Relaxed structures from a DFT study of an N vacancy near the interface of Al2O3 on GaN(0001)

They can include metastable forms and reference structures, such as a clean host or a free molecule. Learned potentials proposed many of the starting structures, and made any amorphous part.

A periodic cell (Al52Ga75H4N74O79, charge +1), relaxed in r2SCAN:
284
Lattice="11.4785 0 0 -0.4415 11.47 0 -0.3313 -0.3754 23.6772" pbc="T T T"
N 7.862 5.51 0.045
N 8.743 2.471 0.122
N 2.53 4.016 0.074
N 10.953 4.8 0.139
N 0.799 10.098 0.051
N 6.54 0.184 0.239
N 0.337 1.703 0.198
N 4.752 6.273 0.188
N 6.963 8.567 0.158
N 3.903 9.368 0.2
N 1.684 7.072 0.264
N 10.04 7.849 0.308
N 9.157 10.914 0.281
Ga 5.161 1.495 0.679
Ga 2.16 2.208 0.703
Ga 7.355 3.754 0.686
Ga 10.476 3.023 0.784
Ga 4.312 4.476 0.759
Ga 1.228 5.252 0.809
Ga 9.573 6.019 0.816
Ga 6.559 6.763 0.786
Ga 3.48 7.58 0.834
Ga 0.341 8.367 0.845
Ga 5.668 9.84 0.832
Ga 2.548 10.638 0.754
Ga 10.968 11.352 0.805
Ga 8.299 0.746 0.859
Ga 8.683 9.107 0.89
N 5.182 1.459 2.669
N 2.107 2.218 2.677
N 10.498 2.988 2.734
N 7.392 3.745 2.687
N 4.303 4.502 2.722
N 6.529 6.8 2.746
N 2.539 10.638 2.718
N 10.949 11.392 2.748
N 8.285 0.71 2.786
N 1.224 5.275 2.752
N 9.607 6.028 2.765
N 3.434 7.574 2.77
N 0.349 8.342 2.78
N 8.719 9.108 2.814
N 5.646 9.87 2.768
Ga 3.428 0.956 3.346
Ga 5.636 3.231 3.343
Ga 6.504 0.201 3.369
Ga 0.35 1.715 3.367
Ga 8.723 2.501 3.382
Ga 2.544 3.99 3.369
Ga 10.938 4.765 3.397
Ga 7.838 5.513 3.377
Ga 4.76 6.283 3.368
Ga 1.669 7.055 3.399
Ga 10.05 7.816 3.396
Ga 6.952 8.583 3.412
Ga 3.868 9.37 3.374
Ga 0.791 10.127 3.402
Ga 9.173 10.9 3.404
N 6.51 0.198 5.32
N 3.414 0.959 5.309
N 0.338 1.713 5.331
N 8.733 2.487 5.343
N 5.633 3.243 5.307
N 2.529 4 5.332
N 7.844 5.53 5.333
N 4.751 6.299 5.327
N 10.049 7.816 5.35
N 3.863 9.369 5.328
N 0.774 10.12 5.349
N 10.935 4.764 5.353
N 1.657 7.053 5.351
N 6.957 8.6 5.356
N 9.171 10.894 5.353
Ga 5.181 1.464 5.948
Ga 4.3 4.51 5.944
Ga 3.426 7.58 5.947
Ga 11.377 -0.068 5.984
Ga 8.277 0.697 5.967
Ga 2.094 2.223 5.987
Ga 10.499 2.985 5.997
Ga 7.395 3.752 5.966
Ga 1.212 5.272 5.995
Ga 9.607 6.032 5.99
Ga 6.523 6.808 5.959
Ga 0.331 8.332 5.974
Ga 8.734 9.102 5.978
Ga 5.631 9.887 5.96
Ga 2.54 10.646 5.956
N -0.096 -0.085 7.941
N 8.277 0.686 7.925
N 5.169 1.468 7.897
N 7.394 3.753 7.922
N 4.284 4.522 7.897
N 6.525 6.826 7.909
N 3.412 7.588 7.91
N 0.33 8.319 7.934
N 8.748 9.096 7.931
N 5.627 9.903 7.911
N 2.53 10.648 7.903
N 2.079 2.232 7.961
N 10.508 2.982 7.967
N 1.199 5.287 7.978
N 9.607 6.025 7.951
Ga 8.724 2.468 8.549
Ga 5.612 3.246 8.517
Ga 4.753 6.309 8.488
Ga 1.659 7.072 8.523
Ga 6.96 8.63 8.523
Ga 3.86 9.384 8.517
Ga 6.498 0.224 8.569
Ga 3.417 0.95 8.554
Ga 0.323 1.677 8.614
Ga 2.532 4.023 8.591
Ga 7.832 5.542 8.566
Ga 10.052 7.802 8.594
Ga 0.785 10.095 8.557
Ga 9.169 10.886 8.57
Ga 10.916 4.769 8.651
N 4.737 6.331 10.417
N 6.462 0.28 10.532
N 3.392 0.942 10.513
N 8.721 2.466 10.489
N 5.597 3.264 10.455
N 7.794 5.55 10.531
O 1.696 7.12 10.524
N 10.067 7.769 10.549
N 6.954 8.676 10.46
N 3.847 9.393 10.456
N 0.814 10.018 10.496
N 9.176 10.882 10.52
N 0.312 1.62 10.624
N 2.535 4.043 10.563
N 10.899 4.76 10.644
Ga 7.371 3.733 11.043
Ga 2.096 2.225 11.1
Ga 4.339 4.568 11.079
Ga 6.482 6.877 11.071
Ga 3.516 7.635 11.086
Ga 8.735 9.107 11.104
Ga 5.615 9.951 11.086
Ga 2.528 10.623 11.142
Ga 8.265 0.686 11.194
Ga 5.105 1.541 11.189
Ga 10.455 2.934 11.151
Ga -0.535 11.227 11.22
Ga 9.525 6.033 11.291
Ga 0.277 8.334 11.318
Ga 1.198 5.202 11.447
H 8.305 0.617 12.732
O 6.489 7.373 12.844
O 7.283 3.336 12.86
O 4.791 4.799 12.913
O 3.82 7.551 12.893
O 8.977 8.915 12.929
O 5.266 10.046 12.89
O -0.233 10.361 12.902
O 4.642 2.014 13.001
O 1.897 2.374 12.956
O 2.516 10.783 13.021
O 10.359 2.836 13.1
O 8.978 6.123 13.127
O 0.201 7.767 13.135
Al 0.886 6.214 13.722
Al 8.047 7.627 13.674
Al 5.62 3.352 13.765
Al 5.248 8.441 13.819
Al 0.425 2.441 13.933
Al 8.674 2.899 13.915
Al 4.036 6.086 13.881
Al 4.072 10.941 14.002
Al 10.49 9.069 14.068
Al 1.056 10.931 14.121
Al 3.091 2.276 14.322
O 0.213 0.774 14.485
O 2.421 6.059 14.673
O 8.654 1.353 14.834
O -0.249 5.355 14.793
Al 9.406 5.759 14.873
O 6.914 8.618 14.852
O 5.543 0.523 15
O 4.174 3.564 15.006
O 4.244 9.463 14.995
O 3.118 0.624 15.125
O 5.012 6.873 15.093
O 9.593 7.651 15.097
O 6.707 2.992 15.209
O 8.996 4.057 15.152
O 0.634 9.59 15.227
O 9.425 10.255 15.202
Al 10.146 0.498 15.32
O 1.479 2.84 15.33
Al 7.02 1.185 15.612
O 7.516 5.97 15.647
Al 7.939 9.633 15.917
Al 6.465 7.324 16.137
Al 7.481 4.255 16.273
Al 2.499 6.53 16.395
Al 4.518 0.85 16.524
O 7.211 11.071 16.536
Al -0.076 5.268 16.572
O 10.612 1.562 16.689
Al 4.327 3.958 16.728
Al 4.101 9.204 16.689
O 0.787 6.769 16.801
O 2.668 8.23 16.78
Al 0.939 8.865 16.842
Al 0.833 2.234 16.862
O 9.77 5.855 16.95
Al 9.559 7.628 17.054
O 7.925 8.291 17.086
O 6.167 1.462 17.224
O 3.802 2.361 17.307
O 5.922 4.515 17.357
O 3.183 5.219 17.367
O 5.336 8.078 17.368
O 10.708 8.92 17.422
O 0.237 3.799 17.505
O 4.021 10.783 17.499
O 8.562 3.813 17.724
Al 9.603 2.431 17.905
Al 7.155 0.348 18.063
O 1.589 1.434 18.232
O 1.532 9.789 18.434
O 8.601 1.133 18.591
Al 9.076 5.351 18.696
Al 3.334 2.315 19.035
O 9.669 7.208 19.002
Al 5.074 7.683 19.075
Al 10.304 9.36 19.097
Al 1.586 -0.07 19.206
Al 5.895 4.638 19.188
O 5.952 10.809 19.28
O -0.597 11.068 19.27
O 10.607 2.248 19.375
Al 0.331 3.555 19.429
O 2.17 3.698 19.401
Al 2.918 5.352 19.37
O 4.641 6.008 19.383
O 1.639 6.647 19.44
O 3.749 8.819 19.437
O 8.716 10.141 19.382
Al 4.141 10.649 19.405
O 10.69 4.98 19.489
O 3.436 0.573 19.627
Al 9.903 0.541 19.662
O 4.841 3.26 19.679
O 7.543 5.187 19.687
Al 1.935 8.449 19.651
Al -0.231 6.695 19.845
O 6.502 8.097 19.947
Al 7.15 9.676 19.872
O 0.094 8.518 20.086
O 1.6 -0.305 21.131
O 6.748 2.09 21.339
O 0.528 3.642 21.323
O 3.046 5.169 21.31
O 9.343 0.672 21.382
O 4.003 10.61 21.356
O 3.405 2.289 21.532
O 5.808 4.786 21.532
O 2.036 8.634 21.475
Al 5.257 2.947 21.563
O 8.967 3.87 21.588
O 10.781 6.344 21.584
O 7.262 9.764 21.641
Al 3.178 0.45 21.686
Al 7.604 5.143 21.651
O 8.023 6.929 21.728
O 4.833 7.641 21.747
O 10.037 9.285 21.767
Al 0.479 9.586 21.786
Al 8.353 2.155 21.919
Al 2.244 3.66 21.858
Al 10.603 4.544 21.94
Al 6.633 8.08 21.9
Al 4.481 5.901 22.01
Al 3.66 8.992 22.025
Al 8.777 10.509 22.136
Al 9.621 7.55 22.163
H 6.243 -0.223 22.895
H -0.019 1.31 22.854
H 1.353 6.726 22.921
N 5.263 2.876 23.649
N 3.094 0.521 23.654

A periodic cell (Al52Ga75H4N74O79, charge +2, net moment 1 μB), relaxed in r2SCAN:
284
Lattice="11.4785 0 0 -0.4415 11.47 0 -0.3313 -0.3754 23.6772" pbc="T T T"
N 7.862 5.51 0.047
N 8.744 2.471 0.124
N 2.53 4.018 0.08
N 10.954 4.801 0.146
N 0.801 10.098 0.057
N 6.541 0.184 0.24
N 0.338 1.704 0.202
N 4.751 6.274 0.191
N 6.963 8.567 0.159
N 3.902 9.367 0.203
N 1.683 7.072 0.27
N 10.041 7.849 0.312
N 9.158 10.914 0.285
Ga 5.163 1.495 0.678
Ga 2.161 2.208 0.705
Ga 7.356 3.753 0.686
Ga 10.476 3.023 0.787
Ga 4.314 4.476 0.761
Ga 1.228 5.253 0.814
Ga 9.572 6.019 0.819
Ga 6.559 6.764 0.786
Ga 3.479 7.579 0.837
Ga 0.341 8.368 0.849
Ga 5.668 9.84 0.831
Ga 2.55 10.639 0.756
Ga 10.969 11.353 0.808
Ga 8.299 0.747 0.86
Ga 8.682 9.108 0.892
N 5.183 1.462 2.671
N 2.108 2.221 2.681
N 10.499 2.991 2.739
N 7.394 3.747 2.689
N 4.304 4.504 2.727
N 6.53 6.803 2.748
N 2.54 10.641 2.722
N 8.285 0.712 2.789
N 1.225 5.278 2.76
N 9.608 6.031 2.77
N 3.435 7.576 2.775
N 0.35 8.345 2.787
N 8.719 9.111 2.817
N 5.647 9.872 2.77
N 10.95 11.395 2.753
Ga 3.43 0.959 3.343
Ga 5.638 3.233 3.341
Ga 6.505 0.203 3.367
Ga 0.351 1.718 3.367
Ga 8.723 2.503 3.381
Ga 2.546 3.992 3.368
Ga 10.937 4.768 3.397
Ga 7.838 5.515 3.376
Ga 4.762 6.286 3.366
Ga 1.669 7.058 3.4
Ga 10.049 7.82 3.395
Ga 6.953 8.586 3.41
Ga 3.87 9.374 3.372
Ga 0.792 10.131 3.402
Ga 9.174 10.903 3.403
N 6.512 0.202 5.322
N 3.416 0.964 5.311
N 0.339 1.718 5.336
N 8.734 2.491 5.347
N 5.636 3.246 5.309
N 2.531 4.005 5.339
N 7.845 5.535 5.337
N 4.754 6.304 5.33
N 3.865 9.374 5.33
N 10.935 4.77 5.361
N 1.657 7.058 5.359
N 10.048 7.821 5.354
N 6.958 8.604 5.358
N 0.775 10.126 5.353
N 9.172 10.898 5.356
Ga 5.184 1.467 5.944
Ga 4.307 4.515 5.936
Ga 3.431 7.586 5.938
Ga 11.376 -0.062 5.981
Ga 8.278 0.702 5.965
Ga 2.096 2.224 5.981
Ga 10.499 2.988 5.992
Ga 7.398 3.756 5.964
Ga 1.214 5.276 5.985
Ga 9.605 6.04 5.986
Ga 6.525 6.814 5.957
Ga 0.328 8.339 5.967
Ga 8.734 9.108 5.976
Ga 5.634 9.893 5.956
Ga 2.543 10.652 5.951
N -0.097 -0.075 7.944
N 8.278 0.694 7.927
N 5.171 1.472 7.897
N 7.398 3.761 7.924
N 4.293 4.528 7.897
N 6.527 6.834 7.912
N 3.416 7.595 7.912
N 0.328 8.327 7.938
N 8.748 9.103 7.936
N 5.629 9.909 7.912
N 2.534 10.655 7.902
N 2.082 2.237 7.965
N 10.51 2.99 7.975
N 1.2 5.291 7.993
N 9.605 6.037 7.958
Ga 8.723 2.473 8.548
Ga 5.62 3.248 8.511
Ga 4.758 6.317 8.483
Ga 1.662 7.085 8.485
Ga 6.96 8.637 8.524
Ga 3.863 9.394 8.511
Ga 0.788 10.107 8.544
Ga 6.5 0.229 8.566
Ga 3.423 0.956 8.55
Ga 0.326 1.684 8.613
Ga 2.548 4.022 8.561
Ga 10.905 4.776 8.623
Ga 7.829 5.548 8.565
Ga 10.049 7.815 8.598
Ga 9.168 10.894 8.567
N 4.74 6.339 10.415
N 6.464 0.286 10.533
N 3.393 0.954 10.512
N 8.728 2.478 10.491
N 5.603 3.264 10.451
N 7.793 5.557 10.535
N 6.949 8.684 10.466
N 3.844 9.399 10.454
N 0.82 10.032 10.484
N 9.175 10.891 10.522
N 0.316 1.632 10.63
N 2.554 4.053 10.566
O 1.685 7.088 10.559
N 10.064 7.785 10.56
N 10.889 4.78 10.671
Ga 7.374 3.738 11.048
Ga 2.099 2.227 11.112
Ga 4.369 4.575 11.074
Ga 6.483 6.887 11.072
Ga 3.537 7.648 11.092
Ga 8.723 9.122 11.112
Ga 5.614 9.961 11.091
Ga 2.532 10.635 11.134
Ga 8.264 0.696 11.195
Ga 5.11 1.544 11.19
Ga 10.453 2.929 11.17
Ga 1.2 5.254 11.207
Ga -0.538 11.234 11.207
Ga 9.504 6.063 11.309
Ga 0.251 8.388 11.332
H 8.308 0.624 12.733
O 7.278 3.326 12.859
O 4.806 4.788 12.907
O 6.465 7.368 12.853
O 3.812 7.545 12.899
O 8.957 8.905 12.938
O 5.249 10.052 12.893
O -0.237 10.295 12.876
O 4.637 2.003 13
O 1.893 2.423 12.958
O 2.503 10.776 13.011
O 10.354 2.834 13.106
O 8.961 6.119 13.138
O 0.209 7.722 13.112
Al 8.024 7.616 13.684
Al 5.619 3.333 13.769
Al 5.238 8.457 13.829
Al 0.418 2.427 13.937
Al 8.661 2.888 13.922
Al 4.073 6.078 13.87
Al 0.858 6.302 13.886
Al 4.053 10.954 14.013
Al 10.446 9.075 14.092
Al 1.046 10.902 14.103
Al 3.084 2.272 14.33
O 0.197 0.744 14.436
O 2.439 6.027 14.633
O 8.652 1.341 14.838
O -0.263 5.296 14.767
Al 9.379 5.747 14.89
O 6.901 8.612 14.861
O 5.539 0.523 15.008
O 4.173 3.56 15.004
O 4.232 9.467 15.001
O 3.117 0.609 15.112
O 4.992 6.864 15.117
O 9.602 7.641 15.095
O 6.707 2.982 15.209
O 8.987 4.045 15.158
O 0.62 9.563 15.208
O 9.414 10.248 15.21
Al 10.144 0.492 15.316
O 1.473 2.808 15.334
Al 7.019 1.176 15.621
O 7.511 5.964 15.641
Al 7.925 9.627 15.931
Al 6.46 7.316 16.152
Al 7.475 4.242 16.282
Al 2.543 6.523 16.377
Al 4.524 0.847 16.537
O 7.202 11.065 16.544
Al -0.073 5.241 16.564
O 10.625 1.553 16.676
Al 4.335 3.947 16.731
O 0.805 6.75 16.678
Al 4.102 9.207 16.701
O 2.671 8.223 16.775
Al 0.945 8.861 16.835
Al 0.843 2.222 16.878
O 9.782 5.844 16.928
Al 9.558 7.613 17.07
O 7.925 8.275 17.084
O 6.171 1.464 17.233
O 3.8 2.354 17.306
O 5.926 4.511 17.359
O 3.188 5.208 17.352
O 5.336 8.078 17.375
O 10.719 8.897 17.421
O 0.24 3.787 17.502
O 4.023 10.783 17.507
O 8.569 3.807 17.723
Al 9.613 2.425 17.899
Al 7.157 0.349 18.075
O 1.599 1.428 18.241
O 1.529 9.784 18.424
O 8.611 1.128 18.582
Al 9.076 5.336 18.704
Al 3.335 2.311 19.041
O 9.663 7.181 18.985
Al 5.072 7.682 19.085
Al 10.318 9.373 19.09
Al 1.596 -0.076 19.213
Al 5.893 4.636 19.198
O 5.958 10.806 19.288
O -0.591 11.074 19.262
O 10.614 2.244 19.37
Al 0.335 3.551 19.439
O 2.17 3.699 19.395
Al 2.914 5.351 19.372
O 4.636 6.006 19.376
O 1.627 6.646 19.403
O 3.745 8.819 19.433
O 8.723 10.134 19.371
Al 4.148 10.646 19.42
O 10.696 4.973 19.482
O 3.441 0.569 19.633
Al 1.931 8.445 19.648
Al 9.909 0.541 19.664
O 4.84 3.256 19.677
O 7.542 5.18 19.688
Al -0.239 6.689 19.845
O 6.505 8.095 19.948
Al 7.159 9.671 19.875
O 0.087 8.511 20.079
O 1.603 -0.313 21.131
O 6.749 2.09 21.338
O 0.529 3.641 21.326
O 3.039 5.174 21.307
O 9.345 0.669 21.381
O 4.002 10.604 21.362
O 3.403 2.29 21.531
O 5.804 4.787 21.527
O 2.031 8.624 21.472
Al 5.258 2.945 21.566
O 8.969 3.869 21.59
O 10.778 6.34 21.582
O 7.271 9.76 21.641
Al 3.179 0.449 21.69
Al 7.604 5.141 21.655
O 8.024 6.927 21.729
O 4.832 7.639 21.743
O 10.043 9.284 21.77
Al 0.479 9.583 21.794
Al 8.354 2.154 21.921
Al 2.244 3.662 21.865
Al 10.603 4.542 21.95
Al 6.634 8.079 21.902
Al 4.478 5.901 22.013
Al 3.656 8.987 22.028
Al 8.782 10.508 22.141
Al 9.621 7.549 22.167
H 6.245 -0.224 22.896
H -0.019 1.312 22.858
H 1.352 6.726 22.927
N 5.264 2.876 23.65
N 3.094 0.522 23.657

A periodic cell (Al52Ga75H4N74O79, net moment 1 μB), relaxed in r2SCAN:
284
Lattice="11.4785 0 0 -0.4415 11.47 0 -0.3313 -0.3754 23.6772" pbc="T T T"
N 7.863 5.51 0.035
N 0.799 10.098 0.043
N 8.743 2.471 0.114
N 2.53 4.016 0.068
N 10.954 4.801 0.135
N 6.541 0.184 0.231
N 0.337 1.703 0.189
N 4.753 6.273 0.181
N 6.963 8.567 0.151
N 3.905 9.368 0.196
N 1.684 7.072 0.257
N 10.041 7.85 0.302
N 9.157 10.914 0.276
Ga 5.162 1.496 0.675
Ga 2.16 2.207 0.701
Ga 7.355 3.754 0.683
Ga 10.477 3.022 0.781
Ga 4.313 4.475 0.756
Ga 1.229 5.252 0.808
Ga 9.573 6.019 0.815
Ga 6.56 6.763 0.783
Ga 3.48 7.579 0.832
Ga 0.342 8.367 0.843
Ga 5.669 9.841 0.831
Ga 2.548 10.638 0.752
Ga 10.969 11.352 0.802
Ga 8.299 0.747 0.857
Ga 8.683 9.107 0.889
N 5.182 1.46 2.662
N 2.107 2.218 2.671
N 10.497 2.988 2.728
N 7.391 3.745 2.679
N 4.303 4.502 2.715
N 1.224 5.276 2.747
N 6.529 6.8 2.74
N 2.539 10.639 2.712
N 10.949 11.392 2.743
N 8.284 0.71 2.781
N 9.606 6.029 2.76
N 3.435 7.574 2.765
N 0.349 8.343 2.775
N 8.718 9.109 2.81
N 5.647 9.87 2.764
Ga 3.428 0.956 3.345
Ga 5.636 3.231 3.342
Ga 6.503 0.202 3.369
Ga 0.35 1.716 3.367
Ga 8.722 2.502 3.382
Ga 2.545 3.99 3.367
Ga 10.937 4.765 3.396
Ga 7.837 5.513 3.377
Ga 4.76 6.283 3.367
Ga 1.669 7.056 3.399
Ga 10.05 7.817 3.397
Ga 6.952 8.583 3.412
Ga 3.868 9.371 3.374
Ga 0.791 10.128 3.402
Ga 9.173 10.901 3.404
N 6.51 0.198 5.319
N 3.415 0.959 5.307
N 0.338 1.713 5.329
N 8.732 2.487 5.341
N 5.633 3.242 5.305
N 2.53 4 5.328
N 7.844 5.53 5.332
N 4.751 6.298 5.325
N 1.656 7.054 5.349
N 10.049 7.816 5.348
N 3.863 9.369 5.326
N 0.774 10.12 5.347
N 10.934 4.765 5.35
N 6.957 8.599 5.355
N 9.171 10.894 5.351
Ga 5.181 1.464 5.95
Ga 4.3 4.51 5.946
Ga 3.426 7.58 5.948
Ga 11.376 -0.067 5.986
Ga 8.277 0.698 5.969
Ga 2.094 2.223 5.987
Ga 10.499 2.985 5.997
Ga 7.395 3.752 5.968
Ga 1.212 5.272 5.994
Ga 9.607 6.032 5.992
Ga 6.521 6.808 5.961
Ga 0.33 8.332 5.975
Ga 8.734 9.102 5.98
Ga 5.63 9.887 5.962
Ga 2.54 10.647 5.957
N -0.098 -0.084 7.944
N 8.276 0.688 7.927
N 5.168 1.468 7.9
N 7.392 3.754 7.925
N 4.284 4.522 7.9
N 6.523 6.827 7.911
N 3.411 7.589 7.912
N 0.329 8.32 7.936
N 8.747 9.097 7.934
N 5.626 9.904 7.914
N 2.529 10.649 7.905
N 2.08 2.233 7.962
N 10.506 2.984 7.969
N 1.197 5.287 7.976
N 9.605 6.026 7.954
Ga 5.612 3.247 8.52
Ga 4.751 6.31 8.491
Ga 1.657 7.07 8.526
Ga 6.959 8.631 8.526
Ga 3.858 9.384 8.52
Ga 6.498 0.224 8.572
Ga 3.416 0.951 8.557
Ga 0.323 1.68 8.616
Ga 8.723 2.469 8.551
Ga 2.53 4.024 8.592
Ga 7.831 5.543 8.568
Ga 10.051 7.803 8.597
Ga 0.784 10.096 8.56
Ga 9.168 10.888 8.572
Ga 10.916 4.77 8.653
N 4.736 6.332 10.422
N 6.463 0.281 10.539
N 3.393 0.941 10.519
N 8.721 2.466 10.495
N 5.597 3.263 10.463
N 7.792 5.55 10.536
O 1.691 7.113 10.534
N 6.952 8.676 10.466
N 3.846 9.394 10.462
N 0.813 10.018 10.502
N 9.175 10.882 10.525
N 0.311 1.622 10.63
N 2.535 4.043 10.567
N 10.898 4.761 10.649
N 10.065 7.77 10.556
Ga 7.372 3.733 11.047
Ga 2.095 2.225 11.098
Ga 4.339 4.569 11.08
Ga 6.479 6.878 11.07
Ga 3.51 7.634 11.091
Ga 8.734 9.107 11.105
Ga 5.613 9.952 11.087
Ga 2.526 10.624 11.145
Ga 8.266 0.686 11.196
Ga 5.105 1.54 11.193
Ga 10.456 2.937 11.152
Ga -0.536 11.228 11.22
Ga 9.523 6.033 11.291
Ga 0.278 8.33 11.321
Ga 1.198 5.202 11.447
H 8.304 0.624 12.737
O 6.479 7.371 12.849
O 7.285 3.337 12.869
O 4.793 4.8 12.919
O 3.818 7.551 12.902
O 8.969 8.914 12.936
O 5.263 10.047 12.895
O -0.241 10.35 12.909
O 4.644 2.014 13.015
O 1.905 2.372 12.959
O 2.513 10.786 13.032
O 10.364 2.836 13.111
O 8.97 6.124 13.136
O 0.191 7.759 13.148
Al 0.884 6.205 13.72
Al 8.038 7.625 13.672
Al 5.623 3.355 13.768
Al 5.241 8.442 13.818
Al 0.433 2.438 13.931
Al 8.681 2.9 13.915
Al 4.034 6.084 13.884
Al 4.072 10.945 14.006
Al 10.484 9.058 14.066
Al 1.045 10.917 14.114
Al 3.102 2.276 14.32
O 0.219 0.77 14.489
O 2.418 6.056 14.677
O 8.658 1.356 14.842
O -0.253 5.356 14.798
Al 9.403 5.759 14.874
O 6.91 8.616 14.857
O 5.554 0.514 15.005
O 4.175 3.569 15.012
O 4.24 9.463 14.999
O 3.136 0.634 15.139
O 5.006 6.869 15.103
O 9.591 7.65 15.105
O 6.703 2.992 15.219
O 8.992 4.058 15.157
O 0.636 9.587 15.232
O 9.425 10.253 15.206
Al 10.149 0.496 15.319
O 1.481 2.84 15.332
Al 7.023 1.187 15.615
O 7.513 5.969 15.657
Al 7.938 9.632 15.918
Al 6.461 7.324 16.139
Al 7.479 4.253 16.278
Al 2.5 6.528 16.396
Al 4.52 0.851 16.523
O 7.214 11.07 16.54
Al -0.078 5.267 16.574
O 10.614 1.557 16.69
Al 4.33 3.958 16.734
Al 4.099 9.204 16.691
O 0.789 6.765 16.807
O 2.669 8.227 16.785
Al 0.939 8.863 16.844
Al 0.836 2.23 16.86
O 9.77 5.856 16.956
Al 9.558 7.629 17.053
O 7.925 8.292 17.09
O 6.17 1.462 17.229
O 3.806 2.362 17.314
O 5.923 4.515 17.366
O 3.184 5.219 17.371
O 5.337 8.081 17.371
O 10.71 8.918 17.425
O 0.232 3.794 17.502
O 4.024 10.782 17.5
O 8.565 3.812 17.727
Al 9.608 2.432 17.902
Al 7.158 0.348 18.065
O 1.589 1.432 18.231
O 1.534 9.789 18.431
O 8.603 1.135 18.588
Al 9.078 5.353 18.695
Al 3.336 2.315 19.041
O 9.67 7.213 19.005
Al 5.074 7.684 19.076
Al 10.301 9.355 19.1
Al 1.587 -0.072 19.204
Al 5.897 4.64 19.198
O 5.954 10.809 19.28
O -0.597 11.065 19.267
O 10.609 2.247 19.374
Al 0.332 3.556 19.427
O 2.168 3.699 19.394
Al 2.92 5.352 19.367
O 4.642 6.01 19.381
O 1.642 6.647 19.439
O 3.751 8.821 19.431
O 8.714 10.143 19.372
Al 4.143 10.649 19.404
O 10.695 4.983 19.48
O 3.437 0.572 19.623
Al 1.938 8.449 19.648
Al 9.905 0.54 19.658
O 4.841 3.262 19.68
O 7.546 5.192 19.685
Al -0.228 6.696 19.843
O 6.506 8.097 19.942
Al 7.152 9.675 19.869
O 0.098 8.517 20.083
O 1.601 -0.307 21.124
O 6.752 2.094 21.326
O 0.529 3.645 21.316
O 3.048 5.166 21.303
O 9.342 0.67 21.375
O 4.004 10.609 21.35
O 3.4 2.288 21.519
O 5.81 4.79 21.519
O 2.039 8.636 21.47
Al 5.259 2.947 21.564
O 8.97 3.871 21.58
O 10.782 6.343 21.579
O 7.263 9.765 21.635
Al 3.178 0.45 21.684
Al 7.607 5.145 21.654
O 8.024 6.931 21.721
O 4.834 7.641 21.737
O 10.036 9.285 21.754
Al 0.481 9.586 21.784
Al 8.354 2.156 21.914
Al 2.243 3.66 21.857
Al 10.605 4.545 21.942
Al 6.634 8.08 21.9
Al 4.482 5.902 22.006
Al 3.662 8.993 22.025
Al 8.777 10.509 22.134
Al 9.622 7.551 22.159
H -0.018 1.31 22.845
H 6.244 -0.224 22.887
H 1.354 6.725 22.914
N 3.095 0.521 23.645
N 5.263 2.876 23.635
